Relaxed structures from a DFT study of interstitial O at the prismatic ⟨a⟩ edge dislocation in Ru (P63/mmc)

They can include metastable forms and reference structures, such as a clean host or a free molecule. Learned potentials proposed many of the starting structures, and made any amorphous part.

The defect in the dipole's cell (ORu648), relaxed in PBEsol with the first 418 atoms held:
649
Lattice="36.5623 0 0 1.2785 27.9945 0 0 0 8.4954" pbc="T T T"
Ru 33.139 1.44 0.001
Ru 16.396 1.511 0.001
Ru 13.59 1.647 0.001
Ru 35.95 1.571 0.001
Ru 2.203 1.706 0.001
Ru 5.069 1.844 0.001
Ru 10.767 1.772 0.001
Ru 7.897 1.909 0.001
Ru 20.654 3.629 0.001
Ru 17.89 3.741 0.001
Ru 31.65 3.666 0.001
Ru 34.426 3.784 0.001
Ru 0.657 3.914 0.001
Ru 15.121 3.865 0.001
Ru 12.313 3.998 0.001
Ru 3.474 4.056 0.001
Ru 9.509 4.143 0.001
Ru 6.395 4.243 0.001
Ru 22.066 5.915 0.001
Ru 24.777 5.869 0.001
Ru 27.488 5.876 0.001
Ru 30.207 5.932 0.001
Ru 19.352 6 0.001
Ru 32.933 6.026 0.001
Ru 16.627 6.112 0.001
Ru 35.669 6.143 0.001
Ru 13.882 6.231 0.001
Ru 1.887 6.271 0.001
Ru 4.671 6.44 0
Ru 8.126 6.424 0.002
Ru 11.076 6.373 0.001
Ru 23.445 8.224 0.001
Ru 26.122 8.202 0.002
Ru 28.802 8.229 0.001
Ru 20.774 8.295 0.001
Ru 31.477 8.304 0.001
Ru 18.115 8.397 0.001
Ru 34.137 8.417 0.001
Ru 15.479 8.521 0.001
Ru 36.764 8.554 0.001
Ru 2.775 8.739 0.001
Ru 12.884 8.674 0.001
Ru 5.314 8.927 0
Ru 10.343 8.872 0.001
Ru 7.816 8.973 0
Ru 24.787 10.545 0.002
Ru 27.44 10.544 0.001
Ru 22.142 10.601 0.001
Ru 30.089 10.6 0.002
Ru 19.509 10.702 0.001
Ru 32.725 10.705 0.001
Ru 16.89 10.828 0.001
Ru 35.343 10.842 0.001
Ru 1.378 11.002 0.001
Ru 14.286 10.968 0.001
Ru 11.699 11.111 0
Ru 3.963 11.15 0
Ru 9.12 11.232 0
Ru 6.54 11.268 0
Ru 18.256 13.143 0.001
Ru 15.657 13.281 0.001
Ru 36.562 13.297 0.001
Ru 2.6 13.446 0.001
Ru 13.059 13.422 0.001
Ru 10.453 13.534 0
Ru 5.211 13.555 0
Ru 7.834 13.588 0
Ru 17.01 15.596 0.001
Ru 1.245 15.732 0.001
Ru 14.404 15.726 0.001
Ru 3.868 15.844 0.001
Ru 11.784 15.834 0.001
Ru 6.508 15.903 0
Ru 9.151 15.898 0
Ru 15.769 18.034 0.001
Ru 2.503 18.141 0.001
Ru 13.133 18.141 0.001
Ru 5.159 18.216 0.001
Ru 7.822 18.243 0
Ru 10.483 18.217 0.001
Ru 14.523 20.439 0.001
Ru 3.776 20.514 0.001
Ru 11.845 20.524 0.001
Ru 6.469 20.566 0.001
Ru 9.158 20.57 0.001
Ru 15.982 22.708 0.001
Ru 2.343 22.786 0.001
Ru 13.249 22.813 0.001
Ru 5.077 22.868 0.001
Ru 7.804 22.904 0.001
Ru 10.526 22.884 0.001
Ru 37.432 25.022 0.001
Ru 3.651 25.136 0.001
Ru 14.694 25.067 0.001
Ru 6.417 25.216 0.001
Ru 9.171 25.229 0.001
Ru 11.925 25.176 0.001
Ru 16.175 27.292 0.001
Ru 2.173 27.36 0.001
Ru 13.38 27.418 0.001
Ru 4.981 27.483 0.001
Ru 10.567 27.534 0.001
Ru 7.786 27.562 0.001
Ru 17.763 0.703 2.125
Ru 14.957 0.839 2.125
Ru 34.579 0.771 2.125
Ru 0.827 0.902 2.125
Ru 3.659 1.037 2.125
Ru 12.157 0.965 2.125
Ru 6.496 1.134 2.125
Ru 9.307 1.102 2.125
Ru 19.245 2.928 2.125
Ru 16.472 3.05 2.125
Ru 33.07 2.978 2.125
Ru 35.86 3.106 2.125
Ru 2.108 3.243 2.125
Ru 13.678 3.187 2.125
Ru 10.872 3.315 2.124
Ru 4.968 3.399 2.125
Ru 7.934 3.515 2.124
Ru 23.413 5.112 2.125
Ru 26.134 5.093 2.125
Ru 28.861 5.13 2.125
Ru 20.689 5.183 2.125
Ru 31.595 5.213 2.125
Ru 17.957 5.288 2.125
Ru 34.339 5.323 2.125
Ru 0.541 5.446 2.125
Ru 15.217 5.404 2.125
Ru 12.43 5.527 2.125
Ru 3.346 5.568 2.125
Ru 6.318 5.638 2.125
Ru 9.603 5.611 2.124
Ru 24.779 7.427 2.125
Ru 27.469 7.432 2.125
Ru 22.092 7.472 2.125
Ru 30.161 7.484 2.125
Ru 19.414 7.556 2.125
Ru 32.845 7.577 2.125
Ru 16.748 7.666 2.125
Ru 35.508 7.695 2.125
Ru 1.57 7.84 2.125
Ru 14.112 7.795 2.125
Ru 4.108 8.04 2.125
Ru 6.596 8.019 2.122
Ru 11.534 7.96 2.124
Ru 9.025 8.075 2.125
Ru 23.453 9.779 2.125
Ru 26.115 9.755 2.125
Ru 28.778 9.782 2.125
Ru 20.803 9.855 2.125
Ru 31.433 9.858 2.125
Ru 18.169 9.961 2.125
Ru 34.069 9.974 2.125
Ru 15.552 10.085 2.125
Ru 36.681 10.11 2.125
Ru 12.957 10.219 2.124
Ru 2.706 10.267 2.124
Ru 5.28 10.43 2.124
Ru 10.38 10.374 2.124
Ru 7.823 10.495 2.124
Ru 19.533 12.269 2.125
Ru 16.926 12.399 2.125
Ru 35.298 12.409 2.125
Ru 14.328 12.541 2.125
Ru 1.331 12.571 2.125
Ru 3.927 12.704 2.124
Ru 11.735 12.678 2.124
Ru 6.529 12.803 2.124
Ru 9.135 12.777 2.124
Ru 18.28 14.714 2.125
Ru 15.679 14.852 2.125
Ru 36.534 14.86 2.125
Ru 2.579 14.997 2.124
Ru 13.073 14.981 2.124
Ru 5.198 15.096 2.124
Ru 7.83 15.126 2.124
Ru 10.457 15.081 2.124
Ru 17.046 17.167 2.125
Ru 1.212 17.295 2.125
Ru 14.427 17.294 2.125
Ru 3.847 17.399 2.124
Ru 11.796 17.395 2.124
Ru 6.497 17.454 2.124
Ru 9.149 17.451 2.124
Ru 15.822 19.598 2.125
Ru 2.46 19.695 2.125
Ru 13.163 19.7 2.124
Ru 5.136 19.769 2.124
Ru 7.815 19.795 2.124
Ru 10.493 19.772 2.124
Ru 14.585 21.995 2.125
Ru 3.73 22.066 2.125
Ru 6.45 22.121 2.124
Ru 9.16 22.127 2.124
Ru 11.872 22.081 2.124
Ru 2.289 24.333 2.125
Ru 16.049 24.255 2.125
Ru 5.052 24.422 2.124
Ru 10.537 24.442 2.125
Ru 13.284 24.367 2.125
Ru 7.796 24.463 2.124
Ru 17.544 26.485 2.125
Ru 14.748 26.611 2.125
Ru 37.363 26.559 2.125
Ru 3.606 26.682 2.125
Ru 11.949 26.733 2.125
Ru 6.4 26.777 2.125
Ru 9.174 26.795 2.124
Ru 33.139 1.44 4.249
Ru 16.396 1.511 4.249
Ru 13.59 1.647 4.249
Ru 35.95 1.571 4.249
Ru 2.203 1.706 4.249
Ru 5.069 1.844 4.248
Ru 10.767 1.772 4.249
Ru 7.897 1.909 4.248
Ru 20.654 3.629 4.249
Ru 17.89 3.741 4.249
Ru 31.65 3.666 4.249
Ru 34.426 3.784 4.249
Ru 0.657 3.914 4.249
Ru 15.121 3.864 4.249
Ru 12.313 3.998 4.249
Ru 3.474 4.056 4.248
Ru 9.509 4.143 4.249
Ru 6.395 4.243 4.249
Ru 22.066 5.915 4.249
Ru 24.777 5.869 4.249
Ru 27.488 5.876 4.249
Ru 30.207 5.932 4.249
Ru 19.352 6 4.249
Ru 32.933 6.026 4.249
Ru 16.627 6.112 4.249
Ru 35.669 6.143 4.249
Ru 13.882 6.231 4.248
Ru 1.887 6.271 4.248
Ru 4.671 6.439 4.248
Ru 8.126 6.424 4.25
Ru 11.076 6.373 4.249
Ru 23.445 8.224 4.249
Ru 26.122 8.202 4.249
Ru 28.802 8.229 4.249
Ru 20.774 8.295 4.249
Ru 31.477 8.304 4.249
Ru 18.115 8.397 4.249
Ru 34.137 8.417 4.249
Ru 15.479 8.521 4.249
Ru 36.764 8.554 4.249
Ru 2.775 8.739 4.248
Ru 12.884 8.674 4.248
Ru 5.314 8.927 4.248
Ru 10.343 8.872 4.249
Ru 7.816 8.973 4.247
Ru 24.787 10.545 4.249
Ru 27.44 10.544 4.249
Ru 22.142 10.601 4.249
Ru 30.089 10.6 4.249
Ru 19.509 10.702 4.249
Ru 32.725 10.705 4.249
Ru 16.89 10.828 4.249
Ru 35.343 10.842 4.249
Ru 1.378 11.002 4.248
Ru 14.286 10.968 4.249
Ru 11.699 11.111 4.248
Ru 3.963 11.15 4.248
Ru 9.12 11.232 4.248
Ru 6.54 11.268 4.248
Ru 18.256 13.143 4.249
Ru 15.657 13.281 4.249
Ru 36.562 13.297 4.249
Ru 2.6 13.446 4.248
Ru 13.059 13.422 4.248
Ru 10.453 13.534 4.248
Ru 5.211 13.555 4.248
Ru 7.834 13.588 4.248
Ru 17.01 15.596 4.249
Ru 1.245 15.732 4.248
Ru 14.404 15.726 4.248
Ru 3.868 15.844 4.248
Ru 11.784 15.834 4.248
Ru 6.508 15.903 4.248
Ru 9.151 15.898 4.248
Ru 15.769 18.034 4.249
Ru 2.503 18.141 4.248
Ru 13.133 18.141 4.248
Ru 5.159 18.216 4.248
Ru 7.822 18.243 4.248
Ru 10.483 18.217 4.248
Ru 14.523 20.439 4.248
Ru 3.776 20.514 4.248
Ru 11.845 20.524 4.248
Ru 6.469 20.566 4.248
Ru 9.158 20.57 4.248
Ru 15.982 22.708 4.249
Ru 2.343 22.786 4.249
Ru 13.249 22.813 4.248
Ru 5.077 22.868 4.248
Ru 7.804 22.904 4.248
Ru 10.526 22.884 4.248
Ru 37.432 25.022 4.249
Ru 3.651 25.136 4.249
Ru 14.694 25.067 4.249
Ru 6.417 25.216 4.248
Ru 9.171 25.229 4.248
Ru 11.925 25.176 4.248
Ru 16.175 27.292 4.249
Ru 2.173 27.36 4.249
Ru 13.38 27.418 4.249
Ru 4.981 27.483 4.249
Ru 10.567 27.534 4.248
Ru 7.786 27.562 4.248
Ru 17.763 0.703 6.373
Ru 14.957 0.839 6.372
Ru 34.579 0.771 6.373
Ru 0.827 0.902 6.372
Ru 3.659 1.037 6.372
Ru 12.157 0.965 6.373
Ru 6.496 1.134 6.372
Ru 9.307 1.102 6.372
Ru 19.245 2.928 6.373
Ru 16.472 3.05 6.373
Ru 33.07 2.978 6.373
Ru 35.86 3.106 6.372
Ru 2.108 3.243 6.372
Ru 13.678 3.187 6.373
Ru 10.872 3.315 6.372
Ru 4.968 3.399 6.372
Ru 7.934 3.515 6.372
Ru 23.413 5.112 6.373
Ru 26.134 5.093 6.373
Ru 28.861 5.13 6.373
Ru 20.689 5.183 6.373
Ru 31.595 5.213 6.373
Ru 17.957 5.288 6.373
Ru 34.339 5.323 6.372
Ru 0.541 5.446 6.372
Ru 15.217 5.404 6.373
Ru 12.43 5.527 6.373
Ru 3.346 5.568 6.373
Ru 6.318 5.638 6.373
Ru 9.602 5.611 6.372
Ru 24.779 7.427 6.373
Ru 27.469 7.432 6.373
Ru 22.092 7.472 6.373
Ru 30.161 7.484 6.373
Ru 19.414 7.556 6.373
Ru 32.845 7.577 6.372
Ru 16.748 7.666 6.373
Ru 35.508 7.695 6.373
Ru 1.57 7.84 6.373
Ru 14.112 7.795 6.372
Ru 4.108 8.04 6.372
Ru 6.596 8.019 6.37
Ru 11.534 7.96 6.372
Ru 9.025 8.075 6.372
Ru 23.453 9.779 6.373
Ru 26.115 9.755 6.373
Ru 28.778 9.782 6.373
Ru 20.803 9.855 6.373
Ru 31.433 9.858 6.373
Ru 18.169 9.961 6.373
Ru 34.069 9.974 6.373
Ru 15.552 10.085 6.372
Ru 36.681 10.11 6.372
Ru 12.957 10.219 6.372
Ru 2.706 10.267 6.372
Ru 5.28 10.43 6.371
Ru 10.38 10.374 6.372
Ru 7.823 10.495 6.371
Ru 19.533 12.269 6.373
Ru 16.926 12.399 6.372
Ru 35.298 12.409 6.372
Ru 14.328 12.541 6.372
Ru 1.331 12.571 6.372
Ru 3.927 12.704 6.372
Ru 11.735 12.678 6.372
Ru 6.529 12.803 6.371
Ru 9.135 12.777 6.371
Ru 18.28 14.714 6.372
Ru 15.679 14.852 6.372
Ru 36.534 14.86 6.372
Ru 2.579 14.997 6.372
Ru 13.073 14.981 6.372
Ru 5.198 15.096 6.371
Ru 7.83 15.126 6.372
Ru 10.457 15.081 6.371
Ru 17.046 17.167 6.372
Ru 1.212 17.295 6.372
Ru 14.427 17.294 6.372
Ru 3.847 17.399 6.372
Ru 11.796 17.395 6.372
Ru 6.497 17.454 6.372
Ru 9.149 17.451 6.372
Ru 15.822 19.598 6.372
Ru 2.46 19.695 6.372
Ru 13.163 19.7 6.372
Ru 5.136 19.769 6.372
Ru 7.815 19.795 6.372
Ru 10.493 19.772 6.372
Ru 14.585 21.995 6.372
Ru 3.73 22.066 6.372
Ru 6.45 22.121 6.372
Ru 9.16 22.127 6.372
Ru 11.872 22.081 6.372
Ru 2.289 24.333 6.372
Ru 16.049 24.255 6.372
Ru 5.052 24.422 6.372
Ru 10.537 24.442 6.372
Ru 13.284 24.367 6.372
Ru 7.796 24.463 6.372
Ru 17.544 26.485 6.372
Ru 14.748 26.611 6.372
Ru 37.363 26.559 6.372
Ru 3.606 26.682 6.372
Ru 11.949 26.733 6.372
Ru 6.4 26.777 6.372
Ru 9.174 26.795 6.372
Ru 24.767 1.196 0.004
Ru 27.538 1.216 0.006
Ru 21.99 1.257 0.002
Ru 30.342 1.325 0.005
Ru 19.189 1.386 0.001
Ru 26.141 3.532 0.003
Ru 23.402 3.55 0.002
Ru 28.886 3.575 0.003
Ru 26.106 12.868 0
Ru 28.739 12.899 0.001
Ru 20.863 13.014 0
Ru 31.358 13 0.001
Ru 33.965 13.139 0.002
Ru 30.015 15.282 0.002
Ru 32.606 15.431 0.004
Ru 35.201 15.589 0.002
Ru 28.664 17.562 0.005
Ru 31.233 17.731 0.006
Ru 33.819 17.888 0.005
Ru 36.431 18.023 0.003
Ru 27.342 19.82 0.014
Ru 29.825 19.982 0.013
Ru 32.376 20.164 0.006
Ru 34.996 20.305 0.008
Ru 1.095 20.421 0.003
Ru 30.652 22.436 0.029
Ru 33.426 22.556 0.011
Ru 36.172 22.676 0.005
Ru 25.993 24.431 0.008
Ru 29.036 24.647 0.023
Ru 31.852 24.767 0.014
Ru 17.461 24.948 -0.001
Ru 34.657 24.898 0.007
Ru 27.445 26.841 0.012
Ru 24.645 26.876 0.004
Ru 21.773 27.031 -0.001
Ru 30.303 26.982 0.012
Ru 33.12 27.101 0.007
Ru 18.978 27.16 0
Ru 35.929 27.232 0.003
Ru 27.905 22.383 0.147
Ru 26.148 0.425 2.13
Ru 23.376 0.455 2.125
Ru 28.967 0.525 2.133
Ru 20.556 0.579 2.123
Ru 31.77 0.643 2.128
Ru 22.016 2.816 2.125
Ru 24.769 2.764 2.127
Ru 27.52 2.778 2.128
Ru 30.289 2.866 2.128
Ru 24.785 12.097 2.124
Ru 27.43 12.093 2.124
Ru 22.151 12.16 2.123
Ru 30.069 12.153 2.125
Ru 32.692 12.265 2.125
Ru 26.101 14.405 2.12
Ru 28.729 14.439 2.123
Ru 23.48 14.458 2.122
Ru 20.876 14.573 2.122
Ru 31.339 14.551 2.127
Ru 33.937 14.702 2.126
Ru 27.396 16.726 2.124
Ru 24.812 16.754 2.116
Ru 29.978 16.842 2.128
Ru 22.235 16.886 2.115
Ru 19.648 17.025 2.12
Ru 32.562 16.997 2.128
Ru 35.158 17.156 2.127
Ru 26.109 19.007 2.129
Ru 23.591 19.128 2.101
Ru 28.63 19.06 2.141
Ru 21.048 19.321 2.114
Ru 31.16 19.274 2.134
Ru 33.737 19.444 2.131
Ru 18.455 19.472 2.12
Ru 36.364 19.581 2.128
Ru 22.792 21.607 2.104
Ru 25.804 21.581 2.104
Ru 32.091 21.729 2.14
Ru 20.036 21.766 2.117
Ru 17.302 21.88 2.122
Ru 34.846 21.856 2.132
Ru 1.011 21.971 2.127
Ru 24.382 23.842 2.094
Ru 21.614 24.005 2.113
Ru 30.497 23.951 2.149
Ru 18.805 24.131 2.12
Ru 33.299 24.091 2.136
Ru 36.083 24.215 2.129
Ru 26.034 26.05 2.135
Ru 23.17 26.224 2.12
Ru 28.895 26.163 2.147
Ru 31.748 26.301 2.135
Ru 20.339 26.35 2.121
Ru 34.562 26.432 2.129
Ru 29.358 21.545 2.174
Ru 27.593 23.788 2.191
Ru 21.989 1.259 4.249
Ru 19.189 1.387 4.249
Ru 23.401 3.551 4.25
Ru 23.478 12.913 4.247
Ru 26.106 12.868 4.247
Ru 28.739 12.899 4.248
Ru 20.863 13.014 4.248
Ru 31.358 13 4.249
Ru 33.965 13.14 4.249
Ru 24.798 15.214 4.244
Ru 27.408 15.188 4.245
Ru 22.2 15.317 4.244
Ru 30.012 15.29 4.25
Ru 19.608 15.453 4.246
Ru 35.201 15.59 4.25
Ru 26.112 17.485 4.237
Ru 23.552 17.625 4.236
Ru 28.658 17.556 4.246
Ru 20.976 17.772 4.241
Ru 18.384 17.908 4.246
Ru 24.899 19.899 4.23
Ru 22.397 20.039 4.23
Ru 27.331 19.977 4.2
Ru 19.818 20.203 4.242
Ru 17.186 20.328 4.246
Ru 24.215 22.364 4.199
Ru 21.471 22.473 4.234
Ru 18.702 22.592 4.242
Ru 23.047 24.694 4.236
Ru 20.243 24.813 4.243
Ru 17.461 24.948 4.246
Ru 24.633 26.885 4.25
Ru 21.772 27.033 4.246
Ru 18.977 27.16 4.247
Ru 24.767 1.194 4.253
Ru 27.535 1.214 4.254
Ru 30.34 1.322 4.253
Ru 26.141 3.532 4.251
Ru 28.885 3.575 4.251
Ru 32.606 15.429 4.251
Ru 31.234 17.734 4.252
Ru 33.82 17.888 4.253
Ru 36.431 18.023 4.251
Ru 29.832 19.957 4.268
Ru 32.374 20.158 4.258
Ru 34.996 20.303 4.254
Ru 1.095 20.421 4.25
Ru 27.653 22.357 4.279
Ru 30.643 22.422 4.276
Ru 33.416 22.556 4.261
Ru 36.172 22.676 4.253
Ru 25.951 24.441 4.272
Ru 29.031 24.61 4.26
Ru 31.846 24.764 4.263
Ru 34.656 24.896 4.255
Ru 27.435 26.842 4.257
Ru 30.294 26.972 4.258
Ru 33.121 27.1 4.255
Ru 35.927 27.231 4.251
Ru 25.602 21.539 6.186
Ru 26.111 18.984 6.341
Ru 26.151 0.424 6.379
Ru 23.373 0.456 6.376
Ru 28.965 0.524 6.378
Ru 20.556 0.579 6.372
Ru 31.771 0.643 6.376
Ru 22.015 2.817 6.374
Ru 24.769 2.764 6.374
Ru 27.519 2.778 6.375
Ru 30.289 2.867 6.374
Ru 24.785 12.097 6.371
Ru 27.43 12.093 6.372
Ru 22.151 12.16 6.371
Ru 30.069 12.153 6.372
Ru 32.692 12.265 6.373
Ru 26.101 14.402 6.371
Ru 28.727 14.436 6.373
Ru 23.481 14.459 6.368
Ru 20.876 14.573 6.369
Ru 31.338 14.551 6.373
Ru 33.937 14.702 6.374
Ru 27.399 16.717 6.364
Ru 24.815 16.757 6.369
Ru 29.978 16.841 6.379
Ru 22.236 16.885 6.364
Ru 19.648 17.025 6.368
Ru 32.561 16.997 6.375
Ru 35.158 17.155 6.376
Ru 28.636 19.04 6.358
Ru 23.594 19.14 6.358
Ru 21.05 19.324 6.36
Ru 31.165 19.266 6.385
Ru 33.74 19.445 6.378
Ru 18.455 19.472 6.368
Ru 36.366 19.581 6.376
Ru 22.78 21.619 6.351
Ru 29.296 21.589 6.377
Ru 32.091 21.722 6.389
Ru 20.023 21.766 6.365
Ru 17.301 21.881 6.37
Ru 34.848 21.855 6.378
Ru 1.01 21.971 6.374
Ru 24.363 23.848 6.367
Ru 27.596 23.834 6.382
Ru 21.609 24.008 6.362
Ru 30.499 23.95 6.389
Ru 18.803 24.132 6.369
Ru 33.298 24.091 6.383
Ru 36.084 24.215 6.376
Ru 26.021 26.058 6.382
Ru 23.168 26.226 6.37
Ru 28.898 26.153 6.385
Ru 31.746 26.301 6.382
Ru 20.338 26.351 6.368
Ru 34.562 26.431 6.377
O 27.353 21.278 7.144
Ru 23.477 12.914 8.494
Ru 24.797 15.205 8.491
Ru 27.408 15.194 8.494
Ru 22.2 15.319 8.492
Ru 19.608 15.453 8.494
Ru 26.112 17.497 8.492
Ru 23.554 17.621 8.483
Ru 20.977 17.772 8.486
Ru 18.383 17.909 8.493
Ru 24.911 19.923 8.484
Ru 22.393 20.038 8.477
Ru 19.819 20.2 8.488
Ru 17.186 20.328 8.494
Ru 24.248 22.342 8.469
Ru 21.478 22.471 8.483
Ru 18.705 22.591 8.492
Ru 23.045 24.689 8.489
Ru 20.245 24.812 8.491

The defect in the perfect supercell (ORu256), relaxed in PBEsol with the first 40 atoms held:
257
Lattice="21.528 0 0 10.764 18.6438 0 0 0 8.4954" pbc="T T T"
Ru 8.071 1.553 0
Ru 8.071 6.214 0
Ru 12.108 8.544 0
Ru 25.563 8.544 0
Ru 16.144 10.874 0
Ru 18.835 10.874 0
Ru 21.526 10.874 0
Ru 17.49 13.205 0
Ru 20.181 13.205 0
Ru 18.835 15.535 0
Ru 8.075 3.108 2.124
Ru 6.729 5.439 2.124
Ru 9.42 5.439 2.124
Ru 5.384 7.769 2.124
Ru 8.075 7.769 2.124
Ru 10.766 7.769 2.124
Ru 14.802 10.1 2.124
Ru 22.875 10.1 2.124
Ru 18.839 12.43 2.124
Ru 18.839 17.091 2.124
Ru 8.071 1.553 4.248
Ru 8.071 6.214 4.248
Ru 12.108 8.544 4.248
Ru 25.563 8.544 4.248
Ru 16.144 10.874 4.248
Ru 18.835 10.874 4.248
Ru 21.526 10.874 4.248
Ru 17.49 13.205 4.248
Ru 20.181 13.205 4.248
Ru 18.835 15.535 4.248
Ru 8.075 3.108 6.372
Ru 6.729 5.439 6.372
Ru 9.42 5.439 6.372
Ru 5.384 7.769 6.372
Ru 8.075 7.769 6.372
Ru 10.766 7.769 6.372
Ru 14.802 10.1 6.372
Ru 22.875 10.1 6.372
Ru 18.839 12.43 6.372
Ru 18.839 17.091 6.372
Ru 2.705 1.552 -0.001
Ru 10.754 1.554 -0.001
Ru 13.438 1.553 0.001
Ru 4.04 3.886 0.001
Ru 6.728 3.884 0
Ru 9.415 3.884 0
Ru 12.102 3.886 0.001
Ru 14.79 3.896 0.001
Ru 22.879 3.897 -0.001
Ru 5.382 6.215 0
Ru 10.76 6.214 0
Ru 16.138 6.222 0.001
Ru 18.835 6.223 -0.001
Ru 21.531 6.223 0
Ru 6.726 8.542 0
Ru 9.416 8.542 0
Ru 14.798 8.547 -0.001
Ru 17.489 8.547 0
Ru 20.181 8.547 0
Ru 8.071 10.868 0.001
Ru 13.455 10.873 -0.001
Ru 24.215 10.873 0
Ru 26.906 10.867 -0.001
Ru 9.424 13.191 0.001
Ru 12.112 13.195 0.001
Ru 14.801 13.203 0
Ru 22.87 13.203 0.001
Ru 25.558 13.195 0.001
Ru 28.246 13.191 0.001
Ru 13.461 15.531 -0.001
Ru 16.147 15.534 0
Ru 21.524 15.534 0.001
Ru 24.209 15.531 0
Ru 14.81 17.866 0
Ru 20.178 17.865 0
Ru 22.861 17.866 0.001
O 18.842 0.003 1.316
Ru 1.367 0.786 2.124
Ru 4.059 0.779 2.125
Ru 6.732 0.778 2.124
Ru 9.417 0.778 2.125
Ru 12.091 0.78 2.126
Ru 14.782 0.787 2.125
Ru 2.707 3.116 2.125
Ru 5.388 3.11 2.124
Ru 10.761 3.11 2.125
Ru 13.442 3.116 2.125
Ru 16.132 3.121 2.125
Ru 21.546 3.121 2.124
Ru 18.837 3.154 2.137
Ru 4.042 5.442 2.124
Ru 12.107 5.442 2.124
Ru 17.486 5.448 2.121
Ru 20.191 5.447 2.122
Ru 14.792 5.455 2.125
Ru 22.887 5.456 2.125
Ru 13.455 7.772 2.125
Ru 16.146 7.774 2.124
Ru 18.839 7.774 2.123
Ru 21.531 7.775 2.124
Ru 24.223 7.772 2.124
Ru 6.729 10.095 2.125
Ru 9.421 10.095 2.124
Ru 12.113 10.096 2.125
Ru 17.494 10.101 2.124
Ru 20.184 10.101 2.124
Ru 25.565 10.097 2.125
Ru 8.074 12.414 2.125
Ru 10.775 12.413 2.125
Ru 13.46 12.426 2.124
Ru 16.15 12.43 2.124
Ru 21.528 12.429 2.124
Ru 24.217 12.427 2.125
Ru 26.904 12.412 2.126
Ru 9.423 14.74 2.125
Ru 25.562 14.75 2.123
Ru 28.255 14.739 2.125
Ru 12.116 14.75 2.121
Ru 14.806 14.758 2.123
Ru 17.495 14.76 2.124
Ru 20.183 14.76 2.124
Ru 22.871 14.758 2.124
Ru 10.804 17.067 2.137
Ru 13.468 17.093 2.122
Ru 16.154 17.089 2.124
Ru 21.525 17.089 2.125
Ru 24.209 17.093 2.123
Ru 26.874 17.069 2.137
Ru 17.313 0.879 2.17
Ru 20.364 0.882 2.169
Ru 29.6 16.885 2.17
Ru 5.387 1.554 4.249
Ru 10.754 1.554 4.25
Ru 18.836 1.56 4.249
Ru 4.041 3.887 4.249
Ru 6.727 3.884 4.248
Ru 9.414 3.884 4.249
Ru 12.101 3.887 4.249
Ru 5.382 6.215 4.248
Ru 10.76 6.214 4.248
Ru 13.448 6.218 4.25
Ru 16.141 6.22 4.247
Ru 18.835 6.218 4.247
Ru 21.53 6.22 4.247
Ru 24.222 6.219 4.249
Ru 6.726 8.542 4.249
Ru 9.417 8.542 4.248
Ru 14.798 8.546 4.248
Ru 17.489 8.546 4.247
Ru 20.181 8.547 4.248
Ru 22.872 8.546 4.248
Ru 8.072 10.866 4.249
Ru 10.764 10.868 4.25
Ru 13.455 10.873 4.248
Ru 24.215 10.873 4.248
Ru 26.906 10.867 4.25
Ru 12.112 13.199 4.247
Ru 14.801 13.203 4.247
Ru 22.87 13.203 4.248
Ru 25.558 13.198 4.247
Ru 13.458 15.533 4.247
Ru 16.147 15.534 4.248
Ru 21.524 15.534 4.248
Ru 24.212 15.532 4.247
Ru 14.807 17.866 4.247
Ru 17.492 17.865 4.248
Ru 20.178 17.865 4.248
Ru 22.864 17.866 4.247
Ru 30.952 17.863 4.249
Ru 2.705 1.557 4.25
Ru 13.438 1.556 4.251
Ru 16.118 1.567 4.271
Ru 21.551 1.567 4.271
Ru 14.786 3.894 4.251
Ru 17.486 3.897 4.254
Ru 20.185 3.897 4.252
Ru 22.883 3.894 4.25
Ru 9.42 13.189 4.251
Ru 28.249 13.19 4.251
Ru 10.773 15.525 4.253
Ru 26.898 15.524 4.253
Ru 29.599 15.506 4.271
Ru 12.122 17.862 4.252
Ru 25.548 17.863 4.253
Ru 28.244 17.86 4.25
Ru 1.366 0.777 6.37
Ru 4.047 0.778 6.372
Ru 6.732 0.778 6.372
Ru 9.418 0.777 6.372
Ru 12.102 0.778 6.373
Ru 14.784 0.778 6.371
Ru 17.481 0.784 6.357
Ru 20.197 0.785 6.356
Ru 2.701 3.113 6.372
Ru 5.388 3.11 6.372
Ru 10.762 3.11 6.372
Ru 13.449 3.113 6.373
Ru 16.138 3.124 6.369
Ru 18.839 3.121 6.353
Ru 21.538 3.125 6.37
Ru 4.041 5.441 6.372
Ru 12.108 5.441 6.373
Ru 14.798 5.446 6.372
Ru 17.492 5.449 6.372
Ru 20.187 5.448 6.371
Ru 22.88 5.446 6.372
Ru 13.456 7.772 6.372
Ru 16.147 7.773 6.371
Ru 18.838 7.773 6.371
Ru 21.531 7.774 6.371
Ru 24.222 7.772 6.372
Ru 6.729 10.096 6.372
Ru 9.421 10.096 6.373
Ru 12.113 10.097 6.372
Ru 17.494 10.101 6.372
Ru 20.184 10.101 6.372
Ru 25.564 10.098 6.372
Ru 8.075 12.421 6.372
Ru 10.77 12.423 6.372
Ru 13.46 12.428 6.371
Ru 16.149 12.43 6.372
Ru 21.529 12.43 6.372
Ru 24.218 12.428 6.372
Ru 26.908 12.422 6.373
Ru 9.429 14.744 6.369
Ru 28.248 14.744 6.371
Ru 12.119 14.754 6.371
Ru 14.806 14.758 6.371
Ru 17.495 14.76 6.372
Ru 20.183 14.76 6.372
Ru 22.872 14.759 6.372
Ru 25.559 14.754 6.372
Ru 10.777 17.085 6.353
Ru 13.466 17.089 6.371
Ru 16.152 17.09 6.371
Ru 21.526 17.09 6.372
Ru 24.211 17.088 6.372
Ru 26.902 17.086 6.355
Ru 29.602 17.078 6.357
Ru 18.836 1.642 8.446
Ru 31.022 17.822 8.446
Ru 5.388 1.554 8.494
Ru 16.102 1.578 8.469
Ru 21.568 1.577 8.468
Ru 17.492 3.888 8.493
Ru 20.177 3.888 8.494
Ru 13.449 6.219 8.495
Ru 24.222 6.219 8.494
Ru 22.872 8.547 8.495
Ru 10.765 10.868 8.495
Ru 10.768 15.535 8.493
Ru 26.902 15.536 8.493
Ru 29.601 15.486 8.468
Ru 28.176 17.821 8.451
Ru 12.111 17.86 8.494
Ru 17.492 17.865 8.495
Ru 25.56 17.861 8.493
